Relaxed point defects in Ca3Ti2O7 (Cmc21)

Each is one defect in a periodic cell, named by the atoms that it adds and removes. Nearby atoms may have rearranged, and its site needn't be the most stable one. Unless it was free, the lattice is the bulk crystal's, which may come from another functional.

Sn in place of one Ca atom (Ca23O56SnTi16, charge +2), loosely relaxed in r2SCAN:
96
Lattice="0 0 10.9018 9.6924 2.7029 5.4509 0 10.8114 5.4509" pbc="T T T"
Ti 1.818 1.383 2.995
O 0.006 1.724 3.017
O 1.65 5.227 4.095
O 2.206 2.486 4.478
O 5.856 1.702 5.491
O 3.825 4.364 5.573
Ti 1.836 9.409 5.637
O 0.011 3.675 5.698
Ti 1.921 4.043 5.716
Ca 6.058 4.03 5.799
O 0.025 9.081 5.775
Ca 3.642 1.333 5.87
Ca 3.638 6.657 5.869
O 1.707 11.107 6.713
O 8.065 2.903 6.815
O 1.623 5.609 6.809
O 7.539 5.609 7.228
O 2.209 8.325 7.194
O 2.15 2.914 7.261
O 3.883 11.804 8.068
O 5.842 3.691 8.227
Ca 9.675 6.808 8.19
O 3.821 6.418 8.284
O 5.873 9.122 8.287
Ti 1.947 1.274 8.375
Ti 7.671 4.053 8.382
Ti 1.934 6.759 8.393
Ti 7.762 9.467 8.404
O 0.043 1.751 8.5
Ca 3.644 9.505 8.548
Ca 3.644 4.095 8.596
Ca 6.051 6.814 8.572
O 1.635 5.137 9.513
O 8.059 7.917 9.537
O 1.658 10.595 9.477
O 7.959 2.508 9.571
O 7.504 5.192 9.94
O 7.555 10.62 9.942
O 2.149 7.89 9.95
O 2.424 2.285 10.102
Ca 9.622 4.053 10.939
Ca 0.024 6.675 10.88
Ca 9.671 9.401 10.897
O 5.484 1.744 11.042
O 3.829 4.487 10.986
O 5.873 7.106 11.007
O 3.832 9.812 10.962
Ti 1.974 4.078 11.142
Ti 7.745 6.751 11.115
Ti 1.996 9.456 11.117
Ti 7.701 12.177 11.128
O 0.049 3.655 11.19
Ca 6.022 4 11.33
Ca 3.653 6.744 11.319
Ca 6.07 9.419 11.288
Sn 3.579 1.221 11.472
O 1.582 11.019 12.207
O 7.995 2.87 12.277
O 1.646 5.589 12.272
O 8.063 8.316 12.261
O 2.149 8.334 12.65
O 2.27 2.884 12.663
O 7.574 5.609 12.664
O 7.502 11.039 12.674
Ca 9.666 6.789 13.614
O 3.812 11.741 13.589
O 3.832 6.451 13.724
O 5.867 9.102 13.713
Ca 9.63 12.175 13.657
O 5.875 3.784 13.793
Ti 7.747 9.455 13.83
Ti 7.784 4.069 13.862
Ti 1.933 6.747 13.857
O 0.021 7.157 13.931
O 9.687 9.855 13.93
Ca 6.069 6.782 14.036
Ca 3.651 9.469 14.049
Ca 3.639 4.126 14.065
Ca 5.976 12.166 14.105
O 1.606 10.543 14.92
O 8.082 2.514 14.999
O 8.061 7.936 15.007
O 7.572 5.22 15.399
O 2.261 7.936 15.404
O 7.436 10.654 15.386
Ca 9.67 4.028 16.343
O 3.853 10.056 16.439
O 5.87 7.086 16.474
Ti 7.785 6.76 16.58
O 9.657 11.767 16.587
Ti 7.873 12.112 16.558
Ca 6.068 9.415 16.768
O 8.091 8.307 17.723
O 7.495 11.009 18.088
Ca 9.678 12.179 19.067
Ca 6.093 12.262 19.418

Sn in place of one Ca atom (Ca23O56SnTi16), loosely relaxed in r2SCAN:
96
Lattice="0 0 10.9018 9.6924 2.7029 5.4509 0 10.8114 5.4509" pbc="T T T"
Ti 1.875 1.372 2.948
O 1.634 5.22 4.081
O 2.164 2.506 4.5
Ca -0.001 1.341 5.463
O 3.835 4.394 5.545
O 5.863 1.714 5.552
Ti 1.931 4.055 5.673
O 0.01 9.067 5.742
Ti 1.877 9.433 5.677
Ca 3.633 1.32 5.844
Ca 6.057 4.033 5.872
Ca 3.631 6.708 5.852
O 8.07 2.921 6.803
O 1.635 5.622 6.801
O 1.605 11.025 6.823
O 2.166 2.921 7.208
O 7.514 5.617 7.232
O 2.172 8.331 7.215
Ca 0.012 4.075 8.189
Ca 9.688 6.798 8.175
O 5.856 3.701 8.289
O 3.833 6.412 8.268
O 5.864 9.135 8.28
O 3.829 11.841 8.278
Ti 1.933 1.361 8.393
Ti 7.749 4.051 8.415
Ti 1.935 6.756 8.401
Ti 7.769 9.472 8.406
O 9.679 4.458 8.488
O 0.001 7.152 8.45
Ca 3.627 4.093 8.596
Ca 6.054 6.815 8.584
Ca 3.634 9.519 8.569
O 8.083 2.499 9.522
O 1.616 5.242 9.54
O 8.057 7.914 9.538
O 1.626 10.628 9.534
O 2.063 2.572 9.891
O 2.187 7.927 9.93
O 7.508 5.193 9.961
O 7.517 10.615 9.96
Ca 0.005 1.343 10.879
Ca 0 6.714 10.875
Ca 9.685 9.413 10.9
O 5.943 1.692 10.99
O 3.809 4.449 11.002
O 5.858 7.112 10.998
O 3.844 9.825 10.982
Ti 1.937 4.049 11.135
Ti 7.757 6.75 11.131
Ti 1.954 9.466 11.123
Ti 7.74 12.175 11.133
O 9.687 6.389 11.194
O 0.03 9.063 11.193
Ca 6.034 4.005 11.322
Ca 3.632 6.739 11.312
Ca 6.057 9.42 11.312
Sn 3.776 1.209 11.352
O 1.618 5.656 12.249
O 1.632 11.029 12.246
O 8.071 2.91 12.252
O 8.047 8.32 12.257
O 2.083 2.983 12.721
O 7.51 5.622 12.676
O 2.193 8.341 12.678
O 7.524 11.038 12.678
Ca 0.012 9.498 13.625
Ca 9.69 12.186 13.635
O 5.863 3.701 13.723
O 3.83 6.412 13.728
O 5.86 9.137 13.738
O 3.825 11.839 13.687
Ti 7.769 4.057 13.84
Ti 1.928 6.758 13.834
Ti 7.773 9.466 13.847
O 9.678 4.429 13.882
O 0.005 7.162 13.943
Ca 3.64 4.089 14.04
Ca 6.052 6.808 14.045
Ca 3.636 9.523 14.06
Ca 6.054 12.198 14.05
O 8.066 2.498 14.982
O 8.048 7.911 14.982
O 1.634 10.626 14.986
O 7.53 5.197 15.402
O 2.196 7.937 15.395
O 7.551 10.596 15.406
O 5.856 7.089 16.456
O 3.865 9.828 16.501
Ti 7.772 6.738 16.583
Ti 7.823 12.142 16.581
O 9.671 6.401 16.651
Ca 6.095 9.383 16.755
O 8.057 8.325 17.717
O 7.541 11.029 18.131
Ca 6.069 12.205 19.493

Sn in place of one Ca atom (Ca23O56SnTi16, charge +1, atomic moments summing to 0.9 μB), loosely relaxed in r2SCAN:
96
Lattice="0 0 10.9018 9.6924 2.7029 5.4509 0 10.8114 5.4509" pbc="T T T"
Ti 1.836 1.393 2.961
O 1.645 5.224 4.087
O 2.195 2.49 4.5
O 5.861 1.707 5.525
O 3.834 4.379 5.563
O 0.004 3.677 5.72
Ti 1.929 4.05 5.694
Ti 1.849 9.425 5.656
Ca 6.058 4.03 5.836
O 0.023 9.077 5.767
Ca 3.636 1.331 5.882
Ca 3.63 6.681 5.86
O 8.066 2.917 6.808
O 1.629 5.621 6.806
O 1.675 11.083 6.76
O 2.151 2.927 7.246
O 7.522 5.615 7.232
O 2.204 8.334 7.201
O 3.863 11.857 8.116
Ca 9.686 6.805 8.177
O 5.847 3.691 8.261
O 3.831 6.413 8.281
O 5.873 9.146 8.285
Ti 1.932 1.33 8.398
Ti 7.701 4.051 8.401
Ti 1.938 6.757 8.399
Ti 7.776 9.471 8.41
O 0.013 1.752 8.478
O 9.685 4.437 8.484
O 0.002 7.15 8.458
Ca 3.63 4.089 8.606
Ca 6.054 6.83 8.577
Ca 3.637 9.537 8.554
O 8.013 2.504 9.546
O 1.635 5.192 9.526
O 8.06 7.916 9.538
O 1.649 10.622 9.501
O 2.166 7.918 9.938
O 2.231 2.419 10.03
O 7.501 5.194 9.95
O 7.54 10.621 9.956
Ca 9.663 4.038 10.924
Ca 0.005 6.713 10.875
Ca 9.681 9.406 10.901
O 5.786 1.66 11.049
O 3.822 4.448 11.017
O 5.866 7.111 11.001
O 3.835 9.829 10.974
Ti 1.949 4.057 11.15
Ti 7.75 6.749 11.124
Ti 1.971 9.469 11.119
Ti 7.72 12.179 11.133
O 0.005 3.689 11.177
Ca 6.036 3.992 11.333
Ca 3.64 6.736 11.305
Ca 6.061 9.422 11.294
Sn 3.708 1.191 11.423
O 1.626 5.646 12.249
O 1.613 11.032 12.237
O 8.039 2.902 12.266
O 8.056 8.319 12.258
O 2.105 2.983 12.732
O 7.537 5.62 12.673
O 2.168 8.343 12.662
O 7.52 11.042 12.677
Ca 9.683 6.793 13.623
O 3.831 6.43 13.72
O 5.863 9.132 13.721
O 3.822 11.807 13.669
Ca 9.661 12.182 13.66
O 5.873 3.739 13.759
Ti 1.932 6.751 13.841
Ti 7.761 9.461 13.837
Ti 7.775 4.066 13.856
Ca 6.059 6.805 14.041
O 0.018 7.166 13.952
Ca 3.64 4.1 14.053
Ca 3.639 9.507 14.054
Ca 6.026 12.176 14.076
O 8.077 2.507 14.992
O 8.049 7.927 14.992
O 1.616 10.584 14.953
O 7.54 5.213 15.403
O 2.239 7.948 15.399
O 7.513 10.624 15.394
Ca 9.689 4.045 16.339
O 5.859 7.099 16.467
O 3.877 9.968 16.472
Ti 7.775 6.753 16.582
O 9.682 11.792 16.607
Ti 7.827 12.134 16.575
Ca 6.095 9.406 16.764
O 8.075 8.319 17.722
O 7.545 11.02 18.117
Ca 9.691 12.192 19.06
Ca 6.088 12.228 19.451

Sn in place of one Ca atom (Ca23O56SnTi16, charge +2), loosely relaxed in HSE06:
96
Lattice="0 0 10.9018 9.6924 2.7029 5.4509 0 10.8114 5.4509" pbc="T T T"
Ti 1.816 1.38 2.999
O 0.017 1.716 3.017
O 1.66 5.236 4.092
O 2.203 2.481 4.47
O 5.868 1.699 5.493
O 3.813 4.369 5.571
Ti 1.831 9.407 5.641
O 0.015 3.682 5.697
Ti 1.921 4.046 5.725
Ca 6.055 4.029 5.798
O 0.032 9.092 5.766
Ca 3.644 1.333 5.868
Ca 3.638 6.663 5.865
O 1.699 11.102 6.703
O 8.052 2.899 6.818
O 1.634 5.607 6.807
O 7.539 5.604 7.222
O 2.205 8.326 7.186
O 2.151 2.912 7.257
O 3.88 11.8 8.052
O 5.85 3.702 8.232
Ca 9.671 6.809 8.201
O 3.81 6.426 8.278
O 5.888 9.122 8.283
Ti 1.947 1.265 8.377
Ti 7.667 4.051 8.39
Ti 1.936 6.759 8.401
Ti 7.761 9.465 8.412
O 0.043 1.74 8.495
Ca 3.644 9.509 8.543
Ca 3.639 4.106 8.594
Ca 6.054 6.82 8.568
O 1.643 5.147 9.515
O 8.052 7.922 9.539
O 1.667 10.598 9.471
O 7.954 2.507 9.576
O 7.504 5.195 9.933
O 2.153 7.891 9.942
O 7.557 10.624 9.937
O 2.423 2.28 10.096
Ca 0.025 6.672 10.889
Ca 9.668 9.402 10.91
O 5.46 1.741 11.038
Ca 9.622 4.06 10.958
O 3.814 4.486 10.984
O 5.886 7.104 11.007
O 3.826 9.806 10.965
Ti 7.743 6.749 11.122
Ti 2.007 9.456 11.123
Ti 7.693 12.179 11.136
O 0.046 3.667 11.186
Ti 1.973 4.088 11.154
Ca 6.018 3.984 11.328
Ca 3.658 6.739 11.317
Ca 6.076 9.416 11.29
Sn 3.565 1.213 11.466
O 1.594 11.009 12.205
O 7.992 2.862 12.276
O 1.654 5.588 12.272
O 8.056 8.309 12.266
O 2.155 8.333 12.639
O 2.268 2.887 12.657
O 7.571 5.605 12.657
O 7.505 11.032 12.665
Ca 9.67 6.782 13.631
O 3.798 11.744 13.589
O 3.823 6.452 13.721
O 5.881 9.107 13.717
Ca 9.629 12.166 13.663
O 5.882 3.783 13.788
Ti 7.747 9.452 13.837
Ti 7.777 4.068 13.87
Ti 1.937 6.748 13.865
O 0.025 7.15 13.929
O 9.687 9.847 13.927
Ca 6.07 6.789 14.037
Ca 3.654 9.47 14.047
Ca 3.636 4.124 14.064
Ca 5.977 12.169 14.112
O 1.615 10.542 14.913
O 8.069 2.52 14.999
O 8.053 7.941 15.009
O 7.566 5.225 15.392
O 2.257 7.944 15.399
O 7.444 10.661 15.384
Ca 9.663 4.037 16.352
O 3.849 10.052 16.431
O 5.88 7.09 16.473
Ti 7.779 6.761 16.586
O 9.656 11.77 16.586
Ti 7.895 12.106 16.565
Ca 6.073 9.421 16.768
O 8.083 8.302 17.723
O 7.507 11.008 18.081
Ca 9.679 12.174 19.086
Ca 6.092 12.259 19.409

Sn in place of one Ca atom (Ca23O56SnTi16, charge +1, atomic moments summing to 0.9 μB), loosely relaxed in HSE06:
96
Lattice="0 0 10.9018 9.6924 2.7029 5.4509 0 10.8114 5.4509" pbc="T T T"
Ti 1.816 1.387 2.965
O 1.653 5.227 4.083
O 2.202 2.476 4.48
O 5.863 1.699 5.515
O 3.816 4.373 5.554
O 0.002 3.676 5.707
Ti 1.924 4.045 5.698
Ti 1.826 9.417 5.662
Ca 6.05 4.024 5.824
O 0.019 9.074 5.757
Ca 3.629 1.33 5.891
Ca 3.627 6.676 5.859
O 8.05 2.901 6.807
O 1.638 5.602 6.8
O 1.66 11.061 6.76
O 2.151 2.915 7.23
O 7.517 5.598 7.222
O 2.197 8.326 7.19
O 3.863 11.838 8.08
Ca 9.682 6.795 8.188
O 5.849 3.685 8.258
O 3.816 6.413 8.275
O 5.88 9.14 8.28
Ti 1.934 1.328 8.415
Ti 7.683 4.044 8.404
Ti 1.936 6.754 8.411
Ti 7.77 9.465 8.418
O 0.001 1.727 8.456
O 9.685 4.415 8.485
Ca 3.632 9.52 8.549
Ca 3.621 4.095 8.602
Ca 6.05 6.828 8.57
O 7.992 2.5 9.55
O 1.634 5.2 9.525
O 8.048 7.913 9.537
O 1.663 10.618 9.493
O 7.494 5.188 9.939
O 2.164 7.912 9.928
O 7.535 10.616 9.946
O 2.187 2.444 9.989
Ca 9.659 4.041 10.947
Ca 0.009 6.702 10.886
Ca 9.676 9.4 10.912
O 3.802 4.43 11.016
O 5.872 7.103 10.998
O 3.826 9.825 10.969
O 5.774 1.635 11.062
Ti 7.74 6.742 11.127
Ti 1.983 9.472 11.13
Ti 7.703 12.175 11.136
Ti 1.946 4.049 11.155
Ca 6.031 3.971 11.327
Ca 3.634 6.718 11.302
Ca 6.062 9.41 11.294
Sn 3.718 1.17 11.423
O 1.617 11.015 12.229
O 8.022 2.881 12.265
O 1.632 5.634 12.25
O 8.046 8.304 12.259
O 2.167 8.339 12.65
O 2.089 2.973 12.724
O 7.533 5.607 12.66
O 7.509 11.031 12.664
Ca 9.682 6.778 13.636
Ca 0.003 9.481 13.625
O 5.875 3.734 13.749
O 3.819 6.431 13.715
O 5.869 9.128 13.719
O 3.805 11.804 13.666
Ca 9.655 12.175 13.669
Ti 1.932 6.744 13.845
Ti 7.758 9.449 13.84
Ti 7.768 4.057 13.859
O 0.017 7.15 13.946
O 9.689 9.843 13.9
Ca 3.634 4.1 14.042
Ca 6.056 6.801 14.038
Ca 3.634 9.501 14.054
Ca 6.022 12.166 14.084
O 8.064 2.505 14.99
O 8.039 7.926 14.992
O 1.622 10.583 14.954
O 7.538 5.207 15.39
O 2.238 7.95 15.392
O 7.513 10.621 15.385
Ca 9.682 4.046 16.343
O 5.867 7.088 16.463
O 3.875 9.961 16.48
O 9.684 6.392 16.623
Ti 7.772 6.747 16.585
O 9.675 11.789 16.599
Ti 7.844 12.119 16.577
Ca 6.105 9.396 16.76
O 8.062 8.301 17.722
O 7.554 11.006 18.109
Ca 6.096 12.229 19.436

Sn in place of one Ca atom (Ca23O56SnTi16), relaxed in HSE06:
96
Lattice="0 0 10.9018 9.6924 2.7029 5.4509 0 10.8114 5.4509" pbc="T T T"
Ti 1.873 1.37 2.952
O 1.643 5.23 4.084
O 2.165 2.507 4.488
Ca 0 1.344 5.479
O 5.872 1.709 5.547
O 3.823 4.394 5.543
Ti 1.931 4.055 5.678
O 0.01 9.074 5.736
Ti 1.869 9.433 5.683
Ca 3.628 1.316 5.849
Ca 6.057 4.029 5.863
Ca 3.631 6.704 5.853
O 8.059 2.915 6.799
O 1.645 5.616 6.802
O 1.605 11.014 6.825
O 2.163 2.923 7.199
O 7.511 5.613 7.224
O 2.174 8.33 7.207
Ca 0.015 4.068 8.201
Ca 9.69 6.797 8.183
O 5.865 3.702 8.285
O 3.824 6.419 8.267
O 5.877 9.139 8.28
O 3.827 11.837 8.258
Ti 1.931 1.368 8.402
Ti 7.746 4.048 8.417
Ti 1.936 6.758 8.408
O 0 7.145 8.444
Ti 7.771 9.467 8.412
O 9.681 4.448 8.485
Ca 3.623 4.102 8.593
Ca 6.056 6.822 8.585
Ca 3.634 9.517 8.574
O 8.071 2.503 9.523
O 1.621 5.256 9.539
O 8.051 7.916 9.537
O 1.637 10.636 9.536
O 2.037 2.6 9.866
O 2.185 7.933 9.925
O 7.509 5.195 9.951
O 7.521 10.615 9.952
Ca 0.006 1.349 10.889
Ca 0.004 6.714 10.889
Ca 9.685 9.415 10.912
O 5.95 1.666 10.996
O 3.797 4.437 11
O 5.865 7.107 10.998
O 3.833 9.819 10.989
Ti 1.938 4.051 11.141
Ti 7.752 6.75 11.137
Ti 1.954 9.471 11.133
Ti 7.736 12.174 11.137
O 9.685 6.394 11.188
O 0.029 9.069 11.188
Ca 6.042 3.989 11.316
Ca 3.63 6.729 11.31
Ca 6.061 9.413 11.311
Sn 3.76 1.206 11.354
O 8.066 2.903 12.253
O 1.626 5.653 12.253
O 8.041 8.314 12.26
O 1.637 11.024 12.25
O 2.075 2.982 12.714
O 7.51 5.617 12.67
O 2.193 8.339 12.671
O 7.524 11.034 12.67
Ca 0.018 9.495 13.639
Ca 9.69 12.184 13.647
O 5.871 3.704 13.717
O 3.824 6.42 13.729
O 5.866 9.145 13.739
O 3.811 11.846 13.691
Ti 7.767 4.051 13.846
Ti 1.933 6.758 13.84
O 9.671 4.419 13.875
O 0.009 7.156 13.943
Ti 7.772 9.461 13.853
Ca 3.636 4.096 14.036
Ca 6.057 6.818 14.043
Ca 6.056 12.198 14.049
Ca 3.631 9.528 14.055
O 8.059 2.5 14.983
O 8.045 7.915 14.983
O 1.643 10.634 14.99
O 7.531 5.199 15.394
O 2.203 7.944 15.392
O 7.56 10.598 15.398
O 5.864 7.091 16.453
O 3.864 9.835 16.506
O 9.665 6.411 16.646
Ti 7.77 6.74 16.589
Ti 7.828 12.141 16.588
Ca 6.108 9.384 16.756
O 8.05 8.317 17.717
O 7.556 11.024 18.129
Ca 6.08 12.208 19.488

V in place of one Ti atom (Ca24O56Ti15V, charge -1, atomic moments summing to 1.8 μB), loosely relaxed in r2SCAN:
96
Lattice="0 0 10.9018 9.6924 2.7029 5.4509 0 10.8114 5.4509" pbc="T T T"
Ca 0.013 4.081 2.715
V 1.906 1.361 2.94
O 1.622 5.209 4.082
O 2.146 2.537 4.53
Ca 0.024 1.328 5.416
Ca 0.01 6.714 5.434
O 5.855 1.69 5.546
O 3.842 4.408 5.56
Ti 1.938 4.021 5.656
Ti 1.925 9.47 5.668
Ca 3.622 1.286 5.803
Ca 6.056 4 5.879
Ca 3.624 6.706 5.862
O 8.055 2.911 6.79
O 1.619 5.622 6.812
O 1.646 10.965 6.786
O 2.163 2.918 7.237
O 7.516 5.628 7.233
O 2.181 8.302 7.219
Ca 0.008 4.09 8.162
Ca 0.011 9.496 8.161
O 5.851 3.715 8.283
O 3.834 6.403 8.288
O 5.854 9.12 8.27
O 3.858 11.857 8.332
Ti 1.946 1.353 8.384
Ti 7.776 4.064 8.392
Ti 1.932 6.749 8.378
Ti 7.769 9.468 8.395
O 0.001 1.746 8.482
O 9.662 4.432 8.451
Ca 3.629 4.096 8.592
Ca 6.05 6.81 8.592
Ca 3.622 9.545 8.56
O 8.061 2.49 9.524
O 1.625 5.193 9.528
O 8.057 7.897 9.524
O 1.622 10.597 9.553
O 2.156 7.888 9.948
O 2.19 2.48 9.952
O 7.518 5.196 9.96
O 7.51 10.594 9.951
Ca 0.019 1.315 10.901
Ca 0.008 6.718 10.881
O 5.854 1.697 11.009
O 3.836 4.396 11.013
O 5.85 7.095 11.004
O 3.83 9.787 10.991
Ti 1.936 4.039 11.134
Ti 7.766 6.747 11.124
Ti 1.92 9.453 11.094
Ti 7.766 12.156 11.124
O 9.677 6.382 11.21
O 9.683 11.756 11.192
Ca 6.061 4.009 11.32
Ca 3.623 6.71 11.304
Ca 6.053 9.403 11.312
Ca 3.625 1.301 11.38
O 8.073 2.918 12.245
O 1.618 5.615 12.249
O 8.055 8.329 12.249
O 1.619 11.012 12.259
O 2.155 2.922 12.663
O 7.519 5.624 12.685
O 2.172 8.312 12.674
O 7.51 11.028 12.679
Ca 0.014 9.49 13.602
O 5.865 3.716 13.73
O 3.836 6.398 13.72
O 5.849 9.115 13.729
O 3.834 11.812 13.697
Ti 7.778 4.06 13.849
Ti 1.938 6.761 13.846
Ti 7.762 9.466 13.84
O 9.681 9.853 13.922
Ca 3.629 4.073 14.042
Ca 6.055 6.802 14.04
Ca 3.623 9.508 14.037
Ca 6.049 12.22 14.036
O 8.069 2.488 14.973
O 8.058 7.9 14.977
O 1.625 10.6 14.974
O 7.514 5.188 15.41
O 2.182 7.889 15.389
O 7.507 10.602 15.4
O 3.844 9.8 16.446
O 5.854 7.093 16.452
O 9.686 6.362 16.641
Ti 7.765 6.75 16.573
O 9.683 11.761 16.644
Ti 7.76 12.159 16.569
Ca 6.059 9.405 16.76
O 8.063 8.319 17.699
O 7.52 11.025 18.126
O 9.685 9.851 19.371
Ca 6.066 12.213 19.492

V in place of one Ti atom (Ca24O56Ti15V, charge -3, atomic moments summing to 3.6 μB), loosely relaxed in r2SCAN:
96
Lattice="0 0 10.9018 9.6924 2.7029 5.4509 0 10.8114 5.4509" pbc="T T T"
Ca 0.006 4.075 2.694
V 1.899 1.366 2.939
O 1.611 5.197 4.074
O 2.144 2.531 4.516
Ca 0.012 1.317 5.395
Ca 0 6.709 5.418
O 5.846 1.708 5.545
O 3.847 4.416 5.545
Ti 1.933 4.016 5.649
Ti 1.923 9.476 5.675
Ca 3.62 1.273 5.775
Ca 6.053 4.005 5.888
Ca 3.629 6.706 5.862
O 8.051 2.912 6.797
O 1.615 5.636 6.807
O 1.646 10.979 6.806
O 2.186 2.91 7.227
O 7.484 5.629 7.232
O 2.205 8.309 7.23
Ca 0.001 4.1 8.15
Ca 0.007 9.53 8.148
O 5.82 3.7 8.28
O 3.837 6.394 8.278
O 5.844 9.093 8.276
O 3.928 11.849 8.314
Ti 1.947 1.357 8.381
Ti 7.786 4.079 8.386
Ti 1.927 6.76 8.377
Ti 7.761 9.468 8.385
O 0.012 1.766 8.49
O 9.635 4.432 8.458
Ca 3.625 4.098 8.599
Ca 6.05 6.803 8.606
Ca 3.621 9.589 8.569
O 8.056 2.475 9.54
O 1.613 5.196 9.515
O 8.074 7.885 9.533
O 1.623 10.575 9.581
O 2.214 2.484 9.951
O 7.501 5.198 9.965
O 2.166 7.878 9.958
O 7.506 10.595 9.951
Ca 0.014 1.304 10.885
Ca -0.001 6.7 10.861
O 5.84 1.707 11.014
O 3.851 4.432 10.997
O 5.844 7.112 11.011
O 3.845 9.78 11.009
Ti 1.945 4.024 11.14
Ti 7.768 6.745 11.115
Ti 1.905 9.451 11.082
Ti 7.764 12.151 11.114
O 9.683 6.363 11.224
O 9.69 11.747 11.212
Ca 6.062 4.007 11.311
Ca 3.628 6.725 11.319
Ca 6.057 9.411 11.313
Ca 3.624 1.298 11.411
O 1.615 5.628 12.246
O 8.081 2.917 12.256
O 8.066 8.33 12.258
O 1.609 11.012 12.266
O 2.166 2.936 12.652
O 7.512 5.622 12.689
O 2.185 8.305 12.695
O 7.486 11.027 12.678
Ca 0.003 9.496 13.59
O 5.866 3.717 13.723
O 3.837 6.375 13.725
O 5.844 9.093 13.726
O 3.838 11.795 13.681
Ti 7.779 4.065 13.841
Ti 1.933 6.766 13.842
Ti 7.76 9.474 13.834
O 9.687 9.881 13.925
Ca 3.633 4.048 14.044
Ca 6.055 6.792 14.05
Ca 3.63 9.507 14.036
Ca 6.048 12.232 14.04
O 8.094 2.488 14.984
O 8.068 7.898 14.979
O 1.617 10.596 14.978
O 7.509 5.187 15.412
O 2.188 7.886 15.4
O 7.496 10.602 15.402
O 5.842 7.113 16.442
O 3.855 9.815 16.431
O 9.686 6.355 16.638
Ti 7.768 6.744 16.565
Ti 7.757 12.15 16.559
O 9.682 11.735 16.664
Ca 6.059 9.407 16.763
O 8.072 8.317 17.706
O 7.5 11.009 18.129
O 9.69 9.861 19.383
Ca 6.083 12.227 19.492

V in place of one Ti atom (Ca24O56Ti15V, charge -2, atomic moments summing to 2.7 μB), loosely relaxed in r2SCAN:
96
Lattice="0 0 10.9018 9.6924 2.7029 5.4509 0 10.8114 5.4509" pbc="T T T"
Ca 0.021 4.074 2.7
V 1.896 1.367 2.94
O 1.616 5.202 4.076
O 2.135 2.533 4.518
Ca 0.023 1.319 5.408
Ca 0.015 6.713 5.425
O 5.855 1.698 5.55
O 3.844 4.41 5.551
Ti 1.935 4.016 5.65
Ti 1.927 9.477 5.676
Ca 3.618 1.272 5.771
Ca 6.048 4.002 5.89
Ca 3.625 6.706 5.859
O 8.049 2.913 6.79
O 1.618 5.633 6.812
O 1.651 10.978 6.805
O 2.171 2.912 7.229
O 7.498 5.634 7.231
O 2.193 8.309 7.228
Ca 0.014 4.094 8.156
Ca 0.023 9.523 8.158
O 5.829 3.704 8.285
O 3.834 6.4 8.279
O 5.855 9.098 8.275
O 3.911 11.857 8.314
Ti 1.948 1.355 8.382
Ti 7.792 4.079 8.387
Ti 1.929 6.756 8.378
Ti 7.764 9.472 8.389
O 0 1.756 8.485
O 9.643 4.419 8.461
Ca 3.625 4.098 8.595
Ca 6.042 6.801 8.604
Ca 3.619 9.587 8.567
O 8.047 2.471 9.539
O 1.617 5.198 9.517
O 8.064 7.889 9.528
O 1.626 10.578 9.583
O 2.2 2.483 9.948
O 7.509 5.2 9.968
O 2.157 7.88 9.956
O 7.512 10.591 9.953
Ca 0.03 1.312 10.89
Ca 0.012 6.709 10.87
O 5.851 1.698 11.012
O 3.847 4.422 10.997
O 5.851 7.103 11.014
O 3.843 9.774 11.012
Ti 1.945 4.028 11.141
Ti 7.77 6.743 11.116
Ti 1.909 9.452 11.082
Ti 7.771 12.156 11.119
O 9.675 6.375 11.219
O 9.685 11.756 11.205
Ca 6.052 4.005 11.305
Ca 3.623 6.722 11.311
Ca 6.051 9.407 11.31
Ca 3.625 1.302 11.4
O 1.616 5.623 12.247
O 8.073 2.917 12.254
O 8.059 8.335 12.253
O 1.612 11.009 12.27
O 2.156 2.934 12.649
O 7.52 5.626 12.689
O 2.174 8.304 12.692
O 7.501 11.03 12.682
Ca 0.015 9.49 13.596
O 5.874 3.722 13.718
O 3.835 6.378 13.723
O 5.854 9.101 13.725
O 3.834 11.802 13.681
Ti 7.78 4.065 13.844
Ti 1.938 6.763 13.845
Ti 7.764 9.471 13.836
O 9.678 9.871 13.922
Ca 3.631 4.045 14.039
Ca 6.047 6.792 14.047
Ca 3.628 9.504 14.031
Ca 6.041 12.23 14.035
O 8.08 2.49 14.979
O 8.058 7.899 14.971
O 1.62 10.599 14.977
O 7.512 5.184 15.414
O 2.182 7.889 15.396
O 7.503 10.595 15.406
O 5.85 7.108 16.445
O 3.852 9.812 16.43
O 9.677 6.364 16.632
Ti 7.768 6.745 16.57
Ti 7.762 12.155 16.558
O 9.675 11.746 16.66
Ca 6.051 9.409 16.764
O 8.066 8.319 17.7
O 7.511 11.014 18.133
O 9.682 9.852 19.379
Ca 6.069 12.224 19.492
